Relaxed point defects in GaOF (Pnma)

Each is one defect in a periodic cell, named by the atoms that it adds and removes. Nearby atoms may have rearranged, and its site needn't be the most stable one. Unless it was free, the lattice is the bulk crystal's, which may come from another functional.

One F vacancy (F23Ga24O24, charge +1), loosely relaxed in r2SCAN:
71
Lattice="0 0 9.7458 0 9.134 4.8729 -9.1732 0 4.8729" pbc="T T T"
Ga -3.141 0.761 2.597
F -4.951 0.761 3.352
O -2.561 2.286 3.49
F -0.353 0.765 3.956
F -0.354 3.802 3.955
F -0.34 6.782 4.008
Ga -7.488 0.763 4.768
Ga -1.457 2.278 4.996
Ga -1.442 5.306 5.005
O -2.008 0.761 5.923
O -2.019 3.796 5.923
O -2.028 6.796 5.994
O -6.664 3.757 6.242
O -6.541 0.761 6.307
F -4.209 2.27 6.417
F -4.262 5.302 6.43
Ga -6.085 5.3 7.135
Ga -6.016 2.297 7.235
Ga -3.103 0.762 7.421
Ga -3.093 3.794 7.435
Ga -3.148 6.826 7.496
F -4.917 3.749 8.22
F -4.955 6.878 8.223
F -4.883 0.762 8.262
O -2.455 2.265 8.341
O -2.588 5.303 8.405
O -2.56 8.371 8.361
O -7.171 8.381 8.645
O -7.153 2.281 8.701
O -7.123 5.308 8.674
F -0.357 6.852 8.828
F -0.339 3.879 8.88
Ga -7.716 0.764 9.626
Ga -7.715 3.804 9.618
Ga -7.689 6.828 9.563
Ga -1.443 5.352 9.88
Ga -1.46 8.378 9.869
Ga -1.617 2.34 9.965
F -8.934 8.618 10.376
F -8.818 2.281 10.659
F -8.802 5.288 10.666
O -2.099 0.761 10.781
O -2.023 6.861 10.796
O -2.027 3.861 10.869
O -6.597 0.763 11.118
O -6.601 3.816 11.112
O -6.663 6.898 11.117
F -4.22 2.292 11.269
F -4.262 5.354 11.306
F -4.21 8.388 11.291
Ga -6.038 2.296 12.015
Ga -6.084 5.355 12.015
Ga -6.019 8.36 12.109
Ga -3.095 6.867 12.309
Ga -3.146 3.833 12.373
F -4.953 3.778 13.099
F -4.918 6.906 13.094
O -2.455 8.394 13.214
O -2.587 5.358 13.277
O -7.171 2.276 13.516
O -7.124 5.351 13.551
O -7.156 8.38 13.574
Ga -7.691 3.827 14.435
Ga -7.718 6.856 14.492
Ga -1.614 8.316 14.836
F -8.934 2.038 15.248
F -8.802 5.37 15.54
F -8.821 8.375 15.531
O -6.602 6.844 15.985
F -4.221 8.37 16.14
Ga -6.037 8.365 16.889

One F vacancy (F23Ga24O24, charge -1), loosely relaxed in r2SCAN:
71
Lattice="0 0 9.7458 0 9.134 4.8729 -9.1732 0 4.8729" pbc="T T T"
Ga -3.158 0.765 2.521
F -4.931 0.762 3.396
O -2.542 2.291 3.41
F -0.292 0.762 3.936
F -0.304 3.77 3.944
F -0.301 6.764 3.915
Ga -8.064 0.754 4.708
Ga -1.463 2.297 4.926
Ga -1.467 5.355 4.932
O -2.047 0.765 5.823
O -2.061 3.819 5.835
O -2.096 6.897 5.769
O -6.797 0.759 6.265
O -6.564 3.841 6.307
F -4.27 2.261 6.387
F -4.25 5.367 6.374
Ga -6.114 2.251 7.147
Ga -6.015 5.338 7.263
Ga -3.111 6.868 7.328
Ga -3.111 0.764 7.369
Ga -3.074 3.802 7.402
F -4.929 0.764 8.183
F -4.845 3.829 8.225
F -4.894 6.848 8.246
O -2.447 2.262 8.266
O -2.502 5.359 8.25
O -2.542 8.373 8.283
O -7.08 2.286 8.753
F -0.309 3.89 8.791
O -7.097 5.312 8.781
F -0.308 6.885 8.817
O -7.171 8.365 8.788
Ga -7.669 0.761 9.649
Ga -7.683 3.793 9.682
Ga -7.703 6.831 9.702
Ga -1.361 2.226 9.834
Ga -1.474 5.314 9.806
Ga -1.465 8.365 9.801
O -2.103 3.775 10.648
F -8.844 2.278 10.66
F -8.853 5.267 10.672
O -2.066 6.846 10.713
O -2.085 0.766 10.764
F -8.861 7.988 10.87
O -6.669 0.76 11.219
O -6.641 3.801 11.226
O -6.553 6.812 11.181
F -4.313 2.272 11.285
F -4.251 5.29 11.254
F -4.268 8.399 11.265
Ga -6.113 8.402 12.024
Ga -6.013 5.315 12.14
Ga -6.101 2.276 12.157
Ga -3.116 3.797 12.208
Ga -3.072 6.863 12.285
F -4.898 3.807 13.126
O -2.501 5.303 13.127
F -4.846 6.829 13.104
O -2.443 8.404 13.14
O -7.082 8.367 13.627
O -7.177 2.283 13.662
O -7.101 5.341 13.654
Ga -7.709 3.819 14.571
Ga -7.689 6.86 14.557
Ga -1.336 8.451 14.698
F -8.858 5.386 15.545
F -8.847 8.378 15.533
F -8.872 2.645 15.729
O -6.641 6.852 16.097
F -4.31 8.388 16.157
Ga -6.099 8.378 17.03

One O vacancy (F24Ga24O23, charge +2), relaxed in r2SCAN:
71
Lattice="0 0 9.7458 0 9.134 4.8729 -9.1732 0 4.8729" pbc="T T T"
Ga -3.16 0.759 2.458
F -4.908 0.758 3.352
O -2.579 2.273 3.416
F -0.27 3.856 3.84
F -0.31 6.866 3.967
F -0.554 0.76 4.124
Ga -1.319 2.519 4.697
Ga -7.659 0.758 4.811
Ga -1.486 5.397 4.945
O -2.059 3.805 5.79
O -2.06 6.886 5.862
O -6.62 3.811 6.322
O -6.62 0.758 6.36
F -4.251 5.291 6.389
F -4.192 2.075 6.477
Ga -6.04 5.334 7.219
Ga -6.113 2.298 7.253
Ga -3.083 3.771 7.354
Ga -3.151 6.825 7.364
Ga -3.377 0.758 7.771
F -4.881 3.696 8.2
F -4.897 6.832 8.22
O -2.447 2.25 8.259
O -2.515 5.3 8.264
O -2.577 8.378 8.286
F -5.078 0.758 8.503
F -0.269 6.793 8.713
O -7.24 2.276 8.751
F -0.311 3.784 8.84
O -7.073 5.337 8.759
O -7.095 8.371 8.78
F -0.278 0.759 8.858
Ga -1.32 8.129 9.567
Ga -7.698 0.757 9.718
Ga -7.644 3.841 9.669
Ga -7.677 6.85 9.665
Ga -1.4 2.266 9.831
Ga -1.49 5.25 9.818
F -8.854 5.294 10.628
O -2.066 0.758 10.701
F -8.948 2.273 10.67
O -2.06 3.762 10.737
O -2.059 6.844 10.661
F -8.821 8.366 10.701
O -6.669 0.757 11.228
O -6.63 3.788 11.201
O -6.619 6.839 11.196
F -4.273 2.268 11.252
F -4.25 5.359 11.264
F -4.189 8.584 11.348
Ga -6.05 2.275 12.123
Ga -6.039 5.314 12.092
Ga -6.113 8.354 12.127
Ga -3.149 3.828 12.242
Ga -3.082 6.88 12.226
F -4.897 3.817 13.093
O -2.515 5.352 13.139
F -4.88 6.958 13.071
O -2.447 8.4 13.133
O -7.071 5.312 13.632
O -7.239 8.372 13.626
O -7.095 2.279 13.651
Ga -7.677 3.799 14.536
Ga -7.643 6.807 14.544
Ga -1.401 8.383 14.704
F -8.855 5.356 15.499
F -8.952 8.381 15.542
F -8.819 2.282 15.574
O -6.632 6.862 16.077
F -4.274 8.382 16.124
Ga -6.051 8.375 16.998

One O vacancy (F24Ga24O23, charge +1, atomic moments summing to 0.6 μB), loosely relaxed in r2SCAN:
71
Lattice="0 0 9.7458 0 9.134 4.8729 -9.1732 0 4.8729" pbc="T T T"
Ga -3.145 0.757 2.469
F -4.911 0.757 3.351
O -2.565 2.26 3.427
F -0.324 3.763 3.947
F -0.372 0.762 3.959
F -0.313 6.844 3.962
Ga -7.672 0.759 4.793
Ga -1.426 2.313 4.882
Ga -1.476 5.339 4.959
O -2.069 3.786 5.833
O -2.059 6.863 5.855
O -6.634 0.758 6.341
O -6.62 3.807 6.314
F -4.222 2.143 6.408
F -4.259 5.308 6.395
Ga -6.09 2.289 7.243
Ga -6.053 5.334 7.222
Ga -3.094 3.799 7.383
Ga -3.126 6.843 7.383
Ga -3.26 0.757 7.537
O -2.465 2.257 8.244
F -4.878 3.724 8.205
F -4.904 6.835 8.223
O -2.516 5.323 8.285
O -2.564 8.389 8.299
F -4.977 0.76 8.361
F -0.29 0.76 8.843
O -7.165 2.282 8.763
F -0.311 3.806 8.834
O -7.104 5.319 8.756
F -0.324 6.888 8.819
O -7.102 8.368 8.766
Ga -7.699 0.76 9.693
Ga -7.7 3.814 9.674
Ga -7.688 6.845 9.658
Ga -1.428 2.276 9.818
Ga -1.475 5.31 9.827
Ga -1.429 8.336 9.754
O -2.058 0.757 10.704
F -8.893 2.227 10.701
O -2.059 3.786 10.724
F -8.856 5.299 10.654
O -2.07 6.861 10.704
F -8.835 8.359 10.678
O -6.633 0.758 11.201
O -6.643 3.795 11.197
O -6.619 6.843 11.188
F -4.264 2.279 11.252
F -4.257 5.343 11.268
F -4.222 8.51 11.281
Ga -6.05 2.278 12.107
Ga -6.05 5.315 12.095
Ga -6.092 8.362 12.115
Ga -3.124 3.807 12.255
Ga -3.092 6.85 12.255
F -4.902 3.814 13.095
F -4.878 6.926 13.075
O -2.467 8.392 13.12
O -2.516 5.326 13.16
O -7.101 2.283 13.638
O -7.102 5.333 13.63
O -7.166 8.371 13.636
Ga -7.685 3.805 14.53
Ga -7.7 6.838 14.545
Ga -1.43 8.371 14.693
F -8.856 5.35 15.525
F -8.834 2.289 15.552
F -8.897 8.427 15.572
O -6.646 6.856 16.071
F -4.265 8.369 16.126
Ga -6.052 8.373 16.98

One Ga vacancy (F24Ga23O24, charge -3), loosely relaxed in r2SCAN:
71
Lattice="0 0 9.7458 0 9.134 4.8729 -9.1732 0 4.8729" pbc="T T T"
Ga -3.092 0.762 2.581
F -4.817 0.758 3.437
O -2.499 2.309 3.434
F -0.351 3.905 3.927
F -0.33 6.879 3.939
F -0.453 0.766 4.053
Ga -7.666 0.763 4.728
Ga -1.459 5.305 4.94
Ga -1.359 2.242 4.958
O -2.116 3.791 5.805
O -2.087 0.762 5.897
O -2.056 6.838 5.855
O -6.583 0.763 6.22
O -6.579 3.821 6.27
F -4.295 2.311 6.434
F -4.251 5.355 6.368
Ga -6.15 2.263 7.252
Ga -6.049 5.313 7.26
Ga -3.153 0.764 7.399
Ga -3.126 3.797 7.358
Ga -3.126 6.848 7.401
F -4.885 0.766 8.239
O -2.535 2.289 8.308
F -4.862 3.898 8.254
O -2.512 5.308 8.269
F -4.892 6.804 8.264
O -2.495 8.35 8.306
O -7.168 2.306 8.679
O -7.124 8.339 8.747
F -0.321 0.765 8.831
F -0.33 3.778 8.811
O -7.149 5.296 8.762
F -0.349 6.753 8.8
Ga -7.678 3.683 9.657
Ga -7.696 6.814 9.666
Ga -1.47 2.293 9.835
Ga -1.458 5.355 9.813
Ga -1.359 8.418 9.83
O -2.061 0.763 10.745
O -2.054 3.819 10.727
F -8.875 5.419 10.691
O -2.116 6.87 10.678
F -8.852 8.375 10.662
F -8.926 2.596 10.785
O -6.576 6.837 11.144
O -6.612 0.76 11.197
O -6.606 3.846 11.195
F -4.247 5.304 11.238
F -4.234 2.321 11.302
F -4.297 8.349 11.31
Ga -6.129 2.25 12.014
Ga -6.045 5.343 12.135
Ga -6.15 8.398 12.122
Ga -3.124 6.862 12.232
Ga -3.125 3.811 12.271
F -4.89 3.858 13.136
O -2.511 5.35 13.14
F -4.859 6.753 13.129
O -2.535 8.373 13.182
O -7.167 8.354 13.549
O -7.121 2.319 13.616
O -7.15 5.364 13.635
Ga -7.695 3.843 14.535
Ga -7.675 6.978 14.528
Ga -1.473 8.365 14.71
F -8.85 2.282 15.535
F -8.874 5.238 15.563
F -8.925 8.064 15.655
O -6.606 6.814 16.069
F -4.231 8.335 16.174
Ga -6.127 8.408 16.893

One Ga vacancy (F24Ga23O24, charge -2, atomic moments summing to 0.8 μB), loosely relaxed in r2SCAN:
71
Lattice="0 0 9.7458 0 9.134 4.8729 -9.1732 0 4.8729" pbc="T T T"
Ga -3.082 0.765 2.55
F -4.87 0.766 3.358
O -2.525 2.307 3.42
F -0.328 3.875 3.9
F -0.317 6.881 3.939
F -0.459 0.769 4.014
Ga -7.671 0.765 4.768
Ga -1.372 2.239 4.938
Ga -1.467 5.308 4.931
O -2.116 3.79 5.785
O -2.064 6.843 5.84
O -2.085 0.762 5.876
O -6.614 0.765 6.286
O -6.626 3.8 6.326
F -4.301 2.296 6.418
F -4.267 5.34 6.371
Ga -6.101 2.264 7.282
Ga -3.114 3.797 7.343
Ga -6.048 5.305 7.278
Ga -3.129 0.764 7.387
Ga -3.121 6.845 7.388
F -4.877 0.754 8.244
F -4.861 3.866 8.247
O -2.53 2.29 8.291
O -2.508 5.308 8.254
F -4.888 6.814 8.253
O -2.522 8.356 8.292
F -0.308 0.767 8.828
O -7.075 2.287 8.787
F -0.312 3.776 8.812
O -7.135 5.3 8.792
F -0.33 6.777 8.775
O -7.099 8.356 8.761
Ga -7.713 3.71 9.691
Ga -7.699 6.829 9.679
Ga -1.462 2.294 9.816
Ga -1.465 5.352 9.801
Ga -1.368 8.421 9.808
O -2.059 0.764 10.722
O -2.058 3.816 10.713
F -8.879 5.393 10.678
O -2.112 6.871 10.658
F -8.851 8.378 10.663
F -8.931 2.58 10.771
O -6.724 0.755 11.224
O -6.615 3.852 11.211
F -4.262 5.319 11.241
O -6.624 6.859 11.2
F -4.267 2.303 11.262
F -4.3 8.362 11.286
Ga -6.101 2.273 12.026
Ga -6.046 5.351 12.149
Ga -6.096 8.398 12.149
Ga -3.108 6.864 12.216
Ga -3.121 3.817 12.257
F -4.888 3.848 13.12
O -2.505 5.351 13.127
F -4.858 6.793 13.115
O -2.527 8.372 13.164
O -7.097 2.301 13.623
O -7.108 8.354 13.63
O -7.131 5.362 13.665
Ga -7.69 3.828 14.545
Ga -7.715 6.942 14.575
Ga -1.468 8.366 14.693
F -8.845 2.281 15.537
F -8.875 5.266 15.55
F -8.928 8.083 15.642
O -6.614 6.808 16.09
F -4.267 8.355 16.139
Ga -6.097 8.382 16.915

One interstitial F atom (F25Ga24O24, charge +1), loosely relaxed in r2SCAN:
73
Lattice="0 0 9.7458 0 9.134 4.8729 -9.1732 0 4.8729" pbc="T T T"
Ga -3.159 0.757 2.55
F -4.945 0.762 3.385
O -2.577 2.263 3.506
F -0.332 3.829 3.914
F -0.33 0.757 4.036
F -0.35 6.863 3.999
Ga -7.619 0.758 4.803
Ga -1.357 2.401 4.866
Ga -1.473 5.353 5.032
O -2.02 3.788 5.918
O -1.98 0.756 5.953
O -2.032 6.852 5.969
O -6.594 0.757 6.333
O -6.576 3.82 6.28
F -4.218 5.32 6.437
F -4.208 2.155 6.476
F -0.912 0.756 6.96
Ga -6.058 2.308 7.215
Ga -6.034 5.335 7.219
Ga -3.075 3.789 7.458
Ga -3.133 6.832 7.464
Ga -3.273 0.756 7.657
F -4.899 3.764 8.224
F -4.917 6.846 8.253
F -5.014 0.752 8.4
O -2.548 2.273 8.419
O -2.544 5.315 8.383
O -2.578 8.385 8.381
O -7.149 2.3 8.713
O -7.125 5.339 8.727
O -7.13 8.364 8.746
F -0.336 6.816 8.785
F -0.351 3.789 8.871
F -0.269 0.76 9.024
Ga -7.622 0.758 9.62
Ga -7.665 3.827 9.652
Ga -7.702 6.849 9.671
Ga -1.357 8.244 9.74
Ga -1.432 2.283 9.937
Ga -1.472 5.294 9.902
F -8.805 2.38 10.621
F -8.826 5.307 10.664
F -8.801 8.296 10.737
O -2.015 0.755 10.834
O -2.03 3.795 10.84
O -2.02 6.857 10.79
O -6.652 0.758 11.187
O -6.585 3.799 11.164
O -6.573 6.832 11.156
F -4.248 2.257 11.302
F -4.217 5.329 11.311
F -4.205 8.491 11.348
Ga -6.058 2.281 12.099
Ga -6.034 5.313 12.093
Ga -6.053 8.343 12.093
Ga -3.131 3.816 12.334
Ga -3.072 6.857 12.332
F -4.916 3.803 13.126
F -4.898 6.884 13.098
O -2.541 5.332 13.256
O -2.548 8.375 13.293
O -7.13 2.286 13.618
O -7.126 5.311 13.599
O -7.151 8.35 13.586
Ga -7.703 3.802 14.541
Ga -7.666 6.823 14.524
Ga -1.432 8.361 14.81
F -8.825 5.344 15.536
F -8.805 8.265 15.494
F -8.8 2.354 15.61
O -6.584 6.849 16.035
F -4.25 8.396 16.177
Ga -6.062 8.368 16.971

One interstitial F atom (F25Ga24O24, charge -1), loosely relaxed in r2SCAN:
73
Lattice="0 0 9.7458 0 9.134 4.8729 -9.1732 0 4.8729" pbc="T T T"
Ga -3.107 0.76 2.513
F -4.917 0.758 3.307
O -2.449 2.265 3.388
F -0.157 0.761 3.88
F -0.264 3.806 3.923
F -0.339 6.868 3.924
Ga -7.776 0.758 4.789
Ga -1.395 2.283 4.934
Ga -1.476 5.318 4.917
F -3.873 0.761 5.55
O -2.045 3.795 5.821
O -2.1 6.857 5.787
O -1.509 0.76 5.993
O -6.752 0.756 6.337
F -4.473 2.828 6.373
F -4.282 5.431 6.383
O -6.812 3.831 6.45
Ga -3.013 0.758 7.171
Ga -6.087 2.272 7.19
Ga -3.166 3.86 7.344
Ga -6.047 5.318 7.303
Ga -3.115 6.881 7.36
F -4.868 0.76 8.006
O -2.597 2.286 8.188
O -2.481 5.358 8.227
F -4.877 6.921 8.279
O -2.448 8.39 8.263
F -4.898 4.055 8.365
F -0.369 0.759 8.77
O -6.973 2.289 8.814
F -0.339 3.782 8.797
O -7.132 5.365 8.823
F -0.267 6.845 8.796
O -7.138 8.363 8.809
Ga -7.621 0.757 9.67
Ga -1.554 2.278 9.734
Ga -7.646 3.805 9.687
Ga -7.763 6.854 9.729
Ga -1.479 5.336 9.79
Ga -1.395 8.371 9.809
F -8.733 2.375 10.627
F -8.94 8.393 10.641
O -2.129 0.76 10.657
O -2.102 3.796 10.658
F -8.909 5.338 10.672
O -2.047 6.859 10.694
O -6.656 0.758 11.254
F -4.262 2.284 11.265
O -6.627 3.819 11.254
F -4.282 5.225 11.258
O -6.81 6.818 11.322
F -4.47 7.829 11.251
Ga -6.088 8.375 12.065
Ga -6.058 2.289 12.155
Ga -3.117 3.773 12.231
Ga -6.048 5.332 12.18
Ga -3.165 6.794 12.221
O -2.48 5.294 13.1
O -2.594 8.367 13.063
F -4.879 3.732 13.152
F -4.897 6.596 13.241
O -7.137 2.287 13.682
O -7.135 5.285 13.698
O -6.976 8.36 13.688
Ga -7.765 3.794 14.603
Ga -7.651 6.843 14.564
Ga -1.551 8.375 14.61
F -8.941 2.257 15.513
F -8.91 5.316 15.545
F -8.735 8.275 15.501
O -6.627 6.832 16.127
F -4.26 8.369 16.139
Ga -6.057 8.361 17.029

One interstitial O atom (F24Ga24O25, charge -2), loosely relaxed in r2SCAN:
73
Lattice="0 0 9.7458 0 9.134 4.8729 -9.1732 0 4.8729" pbc="T T T"
Ga -3.083 0.76 2.588
F -4.93 0.765 3.294
O -2.538 2.293 3.464
F -0.327 3.853 3.969
F -0.36 6.86 3.956
O -0.384 0.763 4.422
Ga -7.647 0.768 4.689
Ga -1.445 2.201 5.048
Ga -1.506 5.29 4.975
O -6.24 0.774 5.93
O -2.116 3.772 5.866
O -2.069 6.838 5.883
O -2.326 0.762 5.951
O -6.718 3.798 6.387
F -4.26 5.346 6.394
F -4.379 2.451 6.571
Ga -6.301 2.189 7.201
Ga -3.171 3.805 7.417
Ga -6.026 5.274 7.35
Ga -3.127 6.852 7.424
F -7.906 0.717 7.47
Ga -3.26 0.761 7.503
F -5.041 0.773 8.249
O -2.498 5.325 8.289
F -4.883 6.861 8.29
O -2.535 8.363 8.338
O -2.605 2.285 8.376
F -4.875 4.055 8.374
O -7.156 8.343 8.69
F -0.334 0.77 8.832
F -0.355 3.786 8.837
O -7.166 5.337 8.827
F -0.322 6.806 8.847
O -6.962 2.4 8.938
Ga -7.73 0.759 9.529
Ga -7.734 6.865 9.676
Ga -1.481 2.295 9.847
Ga -7.754 3.843 9.795
Ga -1.507 5.368 9.857
Ga -1.443 8.458 9.922
F -8.851 8.356 10.613
F -8.91 5.386 10.718
O -2.119 6.888 10.741
O -2.048 0.761 10.771
O -2.063 3.815 10.757
F -8.869 2.63 10.885
O -6.733 0.768 11.177
F -4.282 2.309 11.25
O -6.6 3.906 11.262
F -4.264 5.312 11.261
O -6.728 6.873 11.261
F -4.391 8.215 11.459
Ga -6.087 2.303 12.031
Ga -6.328 8.484 12.079
Ga -6.033 5.392 12.215
Ga -3.129 3.801 12.293
Ga -3.18 6.852 12.29
F -4.888 3.793 13.155
O -2.502 5.33 13.156
F -4.874 6.59 13.248
O -2.607 8.37 13.248
O -7.155 2.325 13.562
O -7.169 5.325 13.696
O -6.93 8.254 13.842
Ga -7.729 3.799 14.553
Ga -7.747 6.814 14.675
Ga -1.494 8.359 14.721
F -8.836 2.296 15.504
F -8.909 5.274 15.594
F -8.866 8.035 15.76
O -6.6 6.756 16.147
F -4.283 8.35 16.127
Ga -6.09 8.365 16.902

One interstitial O atom (F24Ga24O25, charge -1, atomic moments summing to 0.9 μB), loosely relaxed in r2SCAN:
73
Lattice="0 0 9.7458 0 9.134 4.8729 -9.1732 0 4.8729" pbc="T T T"
Ga -3.099 0.762 2.517
F -4.904 0.762 3.364
O -2.498 2.287 3.389
F -0.303 3.863 3.943
F -0.321 6.807 3.931
O -0.347 0.761 4.455
Ga -7.691 0.763 4.836
Ga -1.47 5.32 4.906
Ga -1.468 2.261 4.974
O -2.134 3.807 5.782
O -2.103 6.84 5.813
O -2.25 0.763 5.862
O -6.572 0.763 6.329
O -6.702 3.815 6.431
F -4.292 5.329 6.394
F -4.339 2.359 6.458
Ga -6.122 2.292 7.304
Ga -3.139 3.815 7.344
Ga -3.17 0.763 7.438
Ga -6.039 5.309 7.356
Ga -3.121 6.855 7.376
F -8.667 0.758 7.593
O -2.505 5.324 8.236
F -4.913 0.766 8.288
O -2.531 2.301 8.272
F -4.884 3.886 8.298
F -4.861 6.839 8.293
O -2.496 8.373 8.265
F -0.299 0.765 8.844
F -0.319 3.847 8.805
F -0.301 6.798 8.821
O -7.092 8.366 8.833
O -6.995 2.351 8.933
O -7.098 5.323 8.888
Ga -7.666 0.763 9.623
Ga -7.721 6.847 9.735
Ga -1.492 2.3 9.805
Ga -7.745 3.829 9.817
Ga -1.471 5.341 9.783
Ga -1.466 8.399 9.854
F -8.883 8.299 10.617
O -2.099 0.764 10.683
O -2.103 3.818 10.686
F -8.906 5.369 10.728
O -2.135 6.852 10.659
F -8.897 2.6 10.851
O -6.737 0.762 11.263
F -4.306 2.286 11.276
O -6.631 3.847 11.317
F -4.296 5.327 11.265
O -6.705 6.844 11.303
F -4.342 8.301 11.337
Ga -6.085 2.283 12.143
Ga -3.124 3.804 12.246
Ga -6.042 5.35 12.23
Ga -3.142 6.844 12.22
Ga -6.128 8.366 12.175
O -2.507 5.334 13.107
O -2.531 8.358 13.146
F -4.865 3.818 13.164
F -4.886 6.765 13.173
O -7.09 2.294 13.707
O -7.1 5.336 13.762
O -6.992 8.309 13.81
Ga -7.722 3.812 14.611
Ga -7.744 6.83 14.693
Ga -1.494 8.361 14.681
F -8.879 2.359 15.492
F -8.907 5.288 15.603
F -8.892 8.059 15.73
F -4.304 8.373 16.15
O -6.628 6.812 16.19
Ga -6.083 8.376 17.016

One interstitial Ga atom (F24Ga25O24, charge +3), loosely relaxed in r2SCAN:
73
Lattice="0 0 9.7458 0 9.134 4.8729 -9.1732 0 4.8729" pbc="T T T"
Ga -3.074 0.724 2.63
F -4.998 0.873 3.218
O -2.71 2.285 3.532
F -0.425 0.879 3.84
F -0.43 3.688 3.835
F -0.385 6.732 4
Ga -7.853 0.701 4.59
Ga -1.507 2.282 4.961
Ga -1.498 5.334 5.076
O -6.636 0.674 6.033
O -1.995 0.797 5.966
O -1.994 3.772 5.96
O -6.633 3.892 6.033
O -2.033 6.835 6.029
F -4.272 5.131 6.495
F -4.388 2.284 6.556
Ga -6.288 2.282 6.748
Ga -6.121 5.402 6.989
Ga -3.065 0.761 7.483
Ga -3.062 3.814 7.477
Ga -3.137 6.855 7.528
F -5.028 6.852 8.061
O -2.579 5.341 8.428
O -7.227 8.413 8.4
O -7.006 2.284 8.547
O -2.685 2.288 8.478
O -7.204 5.284 8.493
O -2.655 8.365 8.489
F -4.85 0.799 8.566
F -4.852 3.785 8.555
F -0.466 0.847 8.782
F -0.464 3.721 8.783
F -0.384 6.965 8.877
Ga -7.683 6.866 9.343
Ga -7.848 0.738 9.486
Ga -7.855 3.827 9.48
Ga -5.344 2.298 9.583
Ga -1.456 2.285 9.917
Ga -1.543 5.348 9.957
Ga -1.498 8.368 9.957
F -8.733 2.287 10.522
F -8.825 8.387 10.494
F -8.796 5.133 10.594
O -6.434 0.918 10.83
O -6.433 3.641 10.823
O -1.984 0.763 10.881
O -1.984 3.807 10.878
O -6.608 6.803 10.87
O -2.035 6.866 10.905
F -4.166 2.285 11.018
F -4.211 5.279 11.255
F -4.277 8.579 11.375
Ga -6.062 5.28 11.806
Ga -6.126 8.298 11.861
Ga -6.126 2.279 12.182
Ga -3.077 3.843 12.369
Ga -3.139 6.85 12.404
F -5.029 6.846 12.933
F -5 3.69 12.96
O -7.228 5.285 13.274
O -2.581 8.365 13.304
O -2.658 5.336 13.358
O -7.201 8.416 13.372
O -7.318 2.282 13.508
Ga -7.682 6.83 14.22
Ga -7.853 3.863 14.34
Ga -1.545 8.357 14.834
F -8.824 5.315 15.37
F -8.798 2.285 15.542
F -8.796 8.568 15.47
O -6.605 6.896 15.742
F -4.207 8.421 16.131
Ga -6.06 8.415 16.679

One interstitial Ga atom (F24Ga25O24, charge +1), relaxed in r2SCAN:
73
Lattice="0 0 9.7458 0 9.134 4.8729 -9.1732 0 4.8729" pbc="T T T"
Ga -3.198 0.762 2.556
F -5.015 0.764 3.317
O -2.614 2.286 3.461
F -0.398 3.907 3.864
F -0.266 0.763 4.022
F -0.375 6.89 3.969
Ga -7.654 0.762 4.876
Ga -1.523 2.326 4.932
Ga -1.468 5.332 4.979
O -2 0.761 5.891
O -2.057 3.818 5.903
O -2.039 6.823 5.95
O -6.564 3.808 6.181
O -6.531 0.763 6.299
F -4.18 2.246 6.381
F -4.255 5.358 6.406
Ga -6.078 5.344 7.117
Ga -5.977 2.332 7.151
Ga -3.122 0.762 7.438
Ga -3.086 3.794 7.448
Ga -3.155 6.821 7.436
F -4.921 0.762 8.245
F -4.918 3.775 8.18
F -4.974 6.911 8.196
O -2.614 8.372 8.334
O -2.518 2.267 8.366
O -2.608 5.316 8.382
O -7.143 2.349 8.603
O -7.154 5.364 8.632
O -7.221 8.42 8.647
F -0.4 6.759 8.743
F -0.376 3.769 8.841
F -0.41 0.759 9.126
Ga -7.541 0.762 9.377
Ga -7.726 3.858 9.55
Ga -7.723 6.867 9.595
Ga -1.52 8.331 9.804
Ga -1.47 5.326 9.855
Ga -1.522 2.299 9.963
F -8.882 2.553 10.553
F -8.812 5.355 10.616
F -8.797 8.342 10.709
O -2.039 3.834 10.825
O -2.059 6.841 10.776
O -2.062 0.762 10.857
O -6.669 0.762 11.047
O -6.618 3.795 11.067
O -6.564 6.85 11.055
F -4.269 2.255 11.234
F -4.257 5.296 11.279
F -4.181 8.414 11.253
Ga -8.959 0.774 11.969
Ga -6.058 2.299 12.021
Ga -6.08 5.313 11.99
Ga -5.977 8.326 12.021
Ga -3.154 3.838 12.312
Ga -3.088 6.866 12.319
F -4.976 3.745 13.071
F -4.92 6.882 13.051
O -2.52 8.391 13.241
O -2.61 5.345 13.256
O -7.223 2.239 13.519
O -7.157 5.296 13.506
O -7.142 8.309 13.476
Ga -7.726 6.802 14.427
Ga -7.724 3.791 14.467
Ga -1.52 8.358 14.837
F -8.88 8.109 15.434
F -8.813 5.301 15.489
F -8.799 2.311 15.58
O -6.615 6.863 15.94
F -4.27 8.406 16.107
Ga -6.06 8.36 16.896
